Relaxed structures from a DFT study of Al-Sc divacancy in Al3Sc (Pm-3m)

They can include metastable forms and reference structures, such as a clean host or a free molecule. Learned potentials proposed many of the starting structures, and made any amorphous part.

A periodic cell (Al80Sc26), relaxed in r2SCAN:
106
Lattice="12.2599 0 0 0 12.2599 0 0 0 12.2599" pbc="T T T"
Sc 4.087 0.008 0.007
Sc 8.171 0.008 0.007
Al 1.961 1.995 0.021
Al 6.129 2.045 0.004
Al 10.297 1.995 0.022
Sc 4.085 4.087 -0.001
Sc 8.173 4.086 -0.001
Al 2.044 6.129 0.001
Al 6.129 6.126 -0.001
Al 10.214 6.129 0.001
Sc -0.001 8.164 0.007
Sc 4.09 8.172 -0.001
Sc 8.168 8.172 -0.001
Al 6.129 10.224 0.008
Al 1.993 10.27 0
Al 10.265 10.27 0
Al 1.962 0.021 1.994
Al 6.129 0.005 2.045
Al 10.296 0.021 1.995
Al 4.083 2.037 2.036
Al 8.174 2.037 2.036
Al 2.01 4.042 2.027
Al 10.248 4.041 2.027
Al 6.129 4.083 2.042
Al -0.001 6.103 2.044
Al 4.069 6.122 2.04
Al 8.189 6.122 2.04
Al 2.034 8.185 2.032
Al 6.129 8.175 2.043
Al 10.224 8.185 2.032
Al 4.056 10.237 2.034
Al 8.202 10.237 2.034
Al -0.001 10.311 1.984
Al 2.011 2.028 4.041
Al 10.247 2.028 4.041
Sc 4.085 0 4.086
Sc 8.172 0 4.086
Al 6.129 2.043 4.082
Sc -0.001 4.095 4.095
Sc 4.075 4.075 4.074
Sc 8.183 4.075 4.074
Al 2.039 6.125 4.083
Al 6.129 6.124 4.078
Al 10.219 6.125 4.083
Sc -0.001 8.174 4.08
Sc 4.078 8.178 4.076
Sc 8.179 8.178 4.076
Al 2.035 10.225 4.079
Al 6.129 10.221 4.077
Al 10.223 10.224 4.079
Sc -0.001 12.24 4.119
Al 2.044 0.002 6.128
Al 6.129 0 6.125
Al 10.214 0.002 6.128
Al -0.001 2.045 6.102
Al 4.069 2.041 6.121
Al 8.189 2.041 6.121
Al 2.039 4.084 6.125
Al 6.129 4.079 6.123
Al 10.219 4.084 6.125
Al -0.001 6.136 6.135
Al 4.08 6.127 6.126
Al 8.178 6.127 6.126
Al 2.041 8.174 6.129
Al 6.129 8.175 6.128
Al 10.217 8.174 6.129
Al -0.001 10.211 6.139
Al 4.08 10.218 6.127
Al 8.178 10.218 6.127
Sc -0.001 0.007 8.163
Sc 4.09 0 8.171
Sc 8.168 0 8.171
Al 2.034 2.033 8.184
Al 6.129 2.043 8.174
Al 10.224 2.033 8.184
Sc -0.001 4.08 8.173
Sc 4.078 4.077 8.177
Sc 8.179 4.077 8.177
Al 2.041 6.129 8.174
Al 6.129 6.128 8.174
Al 10.217 6.129 8.173
Sc -0.001 8.175 8.174
Sc 4.075 8.184 8.183
Sc 8.183 8.184 8.183
Al 2.033 10.231 8.185
Al 6.129 10.218 8.179
Al 10.225 10.231 8.185
Al 6.129 0.009 10.223
Al 4.056 2.035 10.236
Al 8.203 2.035 10.236
Al 2.035 4.08 10.224
Al 6.129 4.077 10.22
Al 10.223 4.08 10.224
Al -0.001 6.14 10.21
Al 4.08 6.128 10.217
Al 8.178 6.128 10.217
Al 2.033 8.186 10.23
Al 6.129 8.179 10.217
Al 10.225 8.186 10.23
Al 4.076 10.231 10.231
Al 8.182 10.231 10.231
Al 1.993 0.001 10.269
Al 10.265 0.001 10.269
Al -0.001 1.984 10.311
Al -0.001 10.281 10.28
Sc -0.001 4.12 12.239

A periodic cell (Al80Sc26), relaxed in r2SCAN:
106
Lattice="12.2599 0 0 0 12.2599 0 0 0 12.2599" pbc="T T T"
Sc 8.183 0.002 0.001
Al 2.08 1.986 0.022
Al 6.076 1.989 0.001
Al 10.234 2.046 0.028
Sc 4.084 4.095 0.003
Sc 8.173 4.086 0.002
Al 2.039 6.126 0.003
Al 6.13 6.125 0.004
Al 10.218 6.127 -0.001
Sc 0 8.173 0.008
Sc 4.088 8.162 -0.001
Sc 8.173 8.172 0
Al 10.218 10.219 0
Al 6.077 10.273 0.003
Al 2.08 0.022 1.986
Al 6.076 0.002 1.989
Al 10.233 0.028 2.045
Al 4.1 1.989 1.988
Al 8.143 2.032 2.031
Al 2.029 4.046 2.038
Al 6.118 4.074 2.033
Al 10.236 4.055 2.042
Al 0.003 6.099 2.043
Al 4.069 6.122 2.045
Al 8.184 6.122 2.042
Al 2.055 8.184 2.032
Al 6.119 8.182 2.031
Al 10.216 8.177 2.042
Al 8.18 10.235 2.032
Al 0.008 10.26 2.034
Al 4.073 10.282 1.985
Al 2.029 2.039 4.046
Sc 4.084 0.004 4.095
Sc 8.173 0.002 4.085
Al 6.118 2.033 4.073
Al 10.236 2.043 4.055
Sc 0.004 4.091 4.091
Sc 4.084 4.084 4.083
Sc 8.166 4.075 4.074
Al 2.041 6.127 4.082
Al 6.128 6.124 4.077
Al 10.216 6.128 4.083
Sc 0.008 8.182 4.07
Sc 4.088 8.172 4.086
Sc 8.162 8.182 4.075
Al 2.051 10.231 4.075
Al 6.119 10.232 4.071
Al 10.218 10.221 4.082
Sc 12.259 12.253 4.094
Al 2.039 0.003 6.126
Al 6.13 0.004 6.124
Al 10.218 0 6.127
Al 0.003 2.044 6.099
Al 4.07 2.046 6.122
Al 8.184 2.043 6.121
Al 2.041 4.082 6.127
Al 6.129 4.078 6.123
Al 10.216 4.084 6.128
Al 0.003 6.133 6.132
Al 4.083 6.128 6.127
Al 8.173 6.127 6.126
Al 2.043 8.176 6.127
Al 6.129 8.177 6.128
Al 10.217 8.175 6.128
Al 0.002 10.216 6.131
Al 4.085 10.218 6.126
Al 8.172 10.219 6.127
Sc 0 0.008 8.173
Sc 4.088 0 8.161
Sc 8.173 0.001 8.171
Al 2.055 2.032 8.184
Al 6.119 2.032 8.182
Al 10.216 2.043 8.177
Sc 0.008 4.071 8.182
Sc 4.088 4.087 8.172
Sc 8.162 4.076 8.182
Al 2.044 6.128 8.176
Al 6.129 6.129 8.176
Al 10.217 6.128 8.175
Sc 0.009 8.18 8.18
Sc 4.086 8.171 8.17
Sc 8.165 8.182 8.181
Al 2.053 10.228 8.181
Al 6.119 10.227 8.183
Al 10.217 10.218 8.177
Al 10.218 0 10.219
Al 8.18 2.033 10.234
Al 2.052 4.075 10.231
Al 6.118 4.072 10.231
Al 10.218 4.082 10.221
Al 0.002 6.132 10.215
Al 4.085 6.126 10.218
Al 8.172 6.127 10.219
Al 2.053 8.182 10.228
Al 6.119 8.183 10.227
Al 10.217 8.178 10.218
Al 0.007 10.224 10.223
Al 8.167 10.23 10.229
Al 2.096 -0.001 10.272
Al 6.077 0.003 10.272
Al 0.008 2.035 10.26
Al 4.073 1.985 10.281
Al 4.086 10.27 10.269
Sc 0 4.095 12.252
Al 2.096 10.272 12.259
Sc 12.25 12.256 12.256

A periodic cell (Al80Sc26), relaxed in r2SCAN:
106
Lattice="12.2599 0 0 0 12.2599 0 0 0 12.2599" pbc="T T T"
Al 2.045 1.994 0.002
Al 10.213 1.994 0.001
Sc 4.096 4.095 0.001
Sc 8.162 4.095 0.001
Al 2.042 6.133 0.011
Al 10.215 6.133 0.011
Sc -0.001 8.193 0.013
Sc 4.08 8.171 0.004
Sc 8.177 8.171 0.004
Al 6.129 10.197 0
Al 2 10.287 0
Al 10.258 10.287 0
Sc 12.259 1.715 2.043
Al 4.09 2.038 2.043
Al 8.168 2.038 2.043
Al 2.012 4.021 2.043
Al 10.246 4.021 2.043
Al 6.129 4.095 2.043
Al -0.001 6.14 2.043
Al 4.072 6.13 2.043
Al 8.185 6.13 2.043
Al 2.026 8.228 2.043
Al 6.129 8.156 2.043
Al 10.232 8.227 2.043
Al 4.089 10.228 2.043
Al 8.168 10.228 2.043
Al -0.001 10.493 2.043
Al 2.145 12.215 2.043
Al 10.112 12.215 2.043
Al 6.129 12.257 2.043
Al 2.045 1.993 4.084
Al 10.213 1.994 4.085
Al 6.129 2.056 4.091
Sc -0.001 4.106 4.104
Sc 4.095 4.095 4.085
Sc 8.162 4.095 4.085
Al 2.042 6.133 4.075
Al 6.129 6.132 4.093
Al 10.215 6.133 4.075
Sc -0.001 8.193 4.073
Sc 4.08 8.171 4.082
Sc 8.177 8.171 4.082
Al 6.129 10.197 4.087
Al 2 10.287 4.086
Al 10.257 10.287 4.086
Sc 4.146 12.25 4.111
Sc 8.111 12.25 4.111
Al -0.001 1.964 6.02
Al 2.012 -0.001 6.082
Al 10.245 -0.001 6.082
Al 4.073 2.038 6.122
Al 8.185 2.038 6.122
Al 2.039 4.075 6.121
Al 6.129 4.087 6.136
Al 10.219 4.075 6.121
Al -0.001 6.142 6.131
Al 4.074 6.131 6.133
Al 8.184 6.131 6.133
Al 2.027 8.189 6.114
Al 6.129 8.171 6.136
Al 10.23 8.189 6.114
Al 4.074 10.217 6.127
Al 8.184 10.217 6.127
Al -0.001 10.296 6.066
Al 6.129 12.255 6.147
Sc -0.001 0.014 8.173
Al 2.029 2.021 8.173
Al 6.129 2.048 8.173
Al 10.228 2.021 8.173
Sc -0.001 4.067 8.173
Sc 4.067 4.073 8.173
Sc 8.191 4.073 8.173
Al 2.031 6.128 8.173
Al 6.129 6.131 8.173
Al 10.227 6.128 8.173
Sc -0.001 8.184 8.173
Sc 4.057 8.185 8.173
Sc 8.201 8.185 8.173
Al 2.022 10.246 8.173
Al 6.129 10.206 8.173
Al 10.236 10.246 8.173
Sc 4.092 12.258 8.173
Sc 8.166 12.258 8.173
Al 4.073 2.038 10.224
Al 8.185 2.038 10.224
Al 2.039 4.075 10.226
Al 6.129 4.087 10.21
Al 10.219 4.075 10.226
Al -0.001 6.143 10.215
Al 4.074 6.131 10.213
Al 8.184 6.131 10.213
Al 2.027 8.189 10.232
Al 6.129 8.171 10.21
Al 10.23 8.189 10.232
Al 4.074 10.217 10.219
Al 8.184 10.217 10.219
Al 6.129 12.255 10.199
Al 2.012 -0.001 10.264
Al 10.245 -0.001 10.264
Al -0.001 1.964 10.326
Al -0.001 10.296 10.28
Sc -0.001 4.106 12.242
Sc 4.146 12.25 12.235
Sc 8.111 12.25 12.235
Al 6.129 2.056 12.255
Al 6.129 6.132 12.253

A periodic cell (Al80Sc26), relaxed in r2SCAN:
106
Lattice="12.2599 0 0 0 12.2599 0 0 0 12.2599" pbc="T T T"
Sc 4.131 0 0.013
Sc 8.126 -0.001 0.013
Al 2.01 1.998 0.042
Al 10.247 1.998 0.042
Al 6.129 2.053 0.015
Sc 4.085 4.087 0.013
Sc 8.172 4.087 0.013
Sc 12.258 4.111 0.013
Al 2.041 6.13 0.015
Al 6.129 6.13 0.012
Al 10.216 6.13 0.015
Sc 12.259 8.147 0.013
Sc 4.085 8.172 0.013
Sc 8.172 8.172 0.013
Al 6.129 10.207 0.015
Al 2.008 10.262 0.043
Al 10.249 10.261 0.043
Al 12.259 0.002 0.422
Al 2.017 8.215 2.05
Al 10.241 8.215 2.05
Al 2.081 0.001 2.052
Al 6.128 -0.001 2.067
Al 10.176 0.001 2.052
Al 4.091 2.037 2.051
Al 8.166 2.037 2.052
Al 2.017 4.045 2.05
Al 10.241 4.045 2.051
Al 6.129 4.096 2.056
Al -0.001 6.129 2.056
Al 4.058 6.13 2.055
Al 8.199 6.13 2.055
Al 6.129 8.164 2.056
Al 4.09 10.222 2.051
Al 8.167 10.222 2.051
Sc 12.259 0 4.036
Sc 4.095 0 4.103
Sc 8.163 0 4.103
Al 2.028 2.043 4.065
Al 6.129 2.045 4.099
Al 10.229 2.043 4.066
Sc -0.001 4.095 4.099
Sc 4.082 4.085 4.091
Sc 8.175 4.085 4.091
Al 2.038 6.13 4.1
Al 6.129 6.13 4.093
Al 10.22 6.13 4.1
Sc -0.001 8.164 4.099
Sc 4.082 8.175 4.091
Sc 8.176 8.174 4.091
Al 2.028 10.216 4.065
Al 6.129 10.213 4.099
Al 10.229 10.216 4.065
Al 2.035 0 6.122
Al 6.129 0 6.139
Al 10.222 -0.001 6.122
Al -0.001 2.039 6.106
Al 4.066 2.044 6.135
Al 8.192 2.044 6.135
Al 2.038 4.087 6.14
Al 6.129 4.079 6.143
Al 10.22 4.087 6.139
Al -0.001 6.129 6.148
Al 4.075 6.129 6.144
Al 8.182 6.13 6.144
Al 2.038 8.172 6.139
Al 6.129 8.18 6.143
Al 10.22 8.172 6.139
Al -0.001 10.22 6.105
Al 4.066 10.215 6.135
Al 8.192 10.215 6.135
Sc -0.001 -0.001 8.162
Sc 4.087 0 8.181
Sc 8.17 0 8.181
Al 2.031 2.025 8.196
Al 6.129 2.044 8.187
Al 10.227 2.025 8.196
Sc -0.001 4.073 8.189
Sc 4.07 4.072 8.196
Sc 8.188 4.073 8.196
Al 2.034 6.129 8.187
Al 6.129 6.13 8.193
Al 10.224 6.13 8.187
Sc -0.001 8.185 8.189
Sc 4.07 8.186 8.196
Sc 8.188 8.186 8.195
Al 2.031 10.233 8.196
Al 6.129 10.215 8.187
Al 10.227 10.233 8.196
Al 6.129 0 10.224
Al 4.06 2.031 10.244
Al 8.197 2.032 10.244
Al 2.03 4.07 10.245
Al 6.129 4.078 10.231
Al 10.228 4.07 10.244
Al -0.001 6.129 10.222
Al 4.075 6.13 10.231
Al 8.183 6.13 10.23
Al 2.03 8.189 10.244
Al 6.129 8.181 10.231
Al 10.228 8.189 10.244
Al 4.06 10.227 10.244
Al 8.198 10.227 10.244
Al 2.003 -0.001 10.292
Al 10.255 -0.001 10.292
Al -0.001 1.94 10.356
Al -0.001 10.318 10.356

A periodic cell (Al80Sc26), relaxed in r2SCAN:
106
Lattice="12.2599 0 0 0 12.2599 0 0 0 12.2599" pbc="T T T"
Sc 4.113 0.001 0.002
Sc 8.146 0.001 0.002
Al 6.129 2.046 0
Al 2.053 6.134 0.003
Al 10.206 6.134 0.003
Sc -0.001 8.165 0.015
Sc 4.083 8.168 0.006
Sc 8.175 8.169 0.006
Al 6.129 10.211 0.003
Al 2.002 10.27 0.002
Al 10.257 10.27 0.002
Al 6.129 -0.001 2.046
Sc 0 2.043 2.045
Al 4.068 2.043 2.044
Al 8.19 2.043 2.044
Al 6.129 4.087 2.041
Al 2.032 8.172 2.044
Al 6.129 8.173 2.044
Al 10.226 8.173 2.044
Al 4.073 10.225 2.037
Al 8.186 10.225 2.037
Al -0.001 10.316 1.976
Al 2.035 12.253 2.029
Al 10.223 12.253 2.03
Al 2.036 4.093 2.058
Al 10.222 4.093 2.058
Al -0.001 6.029 2.111
Al 4.073 6.12 2.05
Al 8.185 6.121 2.05
Al 6.129 2.04 4.088
Al 2.036 2.057 4.094
Al 10.222 2.058 4.094
Sc 4.113 4.085 4.085
Sc 8.145 4.085 4.085
Al 2.002 6.075 4.086
Al 6.129 6.135 4.085
Al 10.257 6.075 4.085
Sc 0 8.18 4.072
Sc 4.083 8.177 4.081
Sc 8.175 8.177 4.081
Al 2.053 10.212 4.084
Al 6.129 10.206 4.09
Al 10.206 10.212 4.085
Sc -0.001 12.199 4.148
Sc 4.115 12.243 4.104
Sc 8.143 12.243 4.104
Al -0.001 2.111 6.03
Al 2.053 0.002 6.135
Al 10.206 0.002 6.135
Al 4.073 2.05 6.121
Al 8.186 2.05 6.121
Al 2.002 4.085 6.076
Al 6.129 4.084 6.136
Al 10.256 4.085 6.077
Al 0 6.071 6.072
Al 4.073 6.12 6.121
Al 8.185 6.12 6.121
Al 2.029 8.157 6.116
Al 6.129 8.172 6.135
Al 10.23 8.157 6.116
Al 4.079 10.209 6.137
Al 8.18 10.209 6.137
Al 6.129 12.256 6.14
Al -0.001 10.197 6.15
Sc -0.001 0.015 8.166
Sc 4.083 0.005 8.169
Sc 8.175 0.005 8.169
Al 2.032 2.043 8.174
Al 6.129 2.043 8.174
Al 10.226 2.043 8.174
Sc 0 4.071 8.181
Sc 4.083 4.08 8.178
Sc 8.175 4.081 8.178
Al 2.029 6.115 8.158
Al 6.129 6.135 8.173
Al 10.229 6.115 8.158
Sc -0.001 8.173 8.174
Sc 4.059 8.173 8.174
Sc 8.199 8.173 8.174
Al 2.029 10.231 8.189
Al 6.129 10.211 8.175
Al 10.229 10.231 8.189
Al 6.129 0.002 10.212
Al 4.073 2.036 10.226
Al 8.186 2.036 10.226
Al 2.053 4.084 10.213
Al 6.129 4.09 10.207
Al 10.206 4.084 10.213
Al -0.001 6.149 10.197
Al 4.079 6.137 10.21
Al 8.18 6.137 10.21
Al 2.029 8.189 10.231
Al 6.129 8.174 10.212
Al 10.229 8.189 10.231
Al 4.073 10.226 10.227
Al 8.185 10.226 10.227
Al 2.002 0.001 10.271
Al 10.257 0.001 10.271
Al -0.001 1.976 10.317
Al 0 10.275 10.275
Sc 4.115 4.103 12.243
Sc 8.143 4.103 12.244
Sc 12.259 4.147 12.2
Al 2.035 2.029 12.254
Al 10.223 2.029 12.254
Al 6.129 6.139 12.257
